Relaxed crystal structures

Mg2HfRh3 (P-3m1), relaxed in r2SCAN:
{"group": "P-3m1", "cell": {"a": 4.447, "c": 10.834}, "sites": [["Mg", "1a", 0, 0, 0], ["Mg", "1b", 0, 0, 0.5], ["Mg", "2d", "1/3", "2/3", 0.1588], ["Hf", "2d", "1/3", "2/3", 0.6706], ["Rh", "2c", 0, 0, 0.2501], ["Rh", "2d", "1/3", "2/3", 0.4163], ["Rh", "2d", "1/3", "2/3", 0.914]]}

FeRhGa2 (Fm-3m), relaxed in PBEsol:
{"group": "Fm-3m", "cell": {"a": 5.852}, "sites": [["Ga", "8c", 0.25, 0.25, 0.25], ["Fe", "4a", 0, 0, 0], ["Rh", "4b", 0.5, 0.5, 0.5]]}

Sc2FeRh (Fm-3m), relaxed in r2SCAN:
{"group": "Fm-3m", "cell": {"a": 6.369}, "sites": [["Sc", "8c", 0.25, 0.25, 0.25], ["Fe", "4a", 0, 0, 0], ["Rh", "4b", 0.5, 0.5, 0.5]]}

FeRhAl2 (P-3m1), relaxed in r2SCAN:
{"group": "P-3m1", "cell": {"a": 4.121, "c": 7.761}, "sites": [["Al", "2d", "1/3", "2/3", 0.0978], ["Rh", "2d", "1/3", "2/3", 0.7737], ["Al", "2c", 0, 0, 0.3217], ["Fe", "2d", "1/3", "2/3", 0.4446]]}
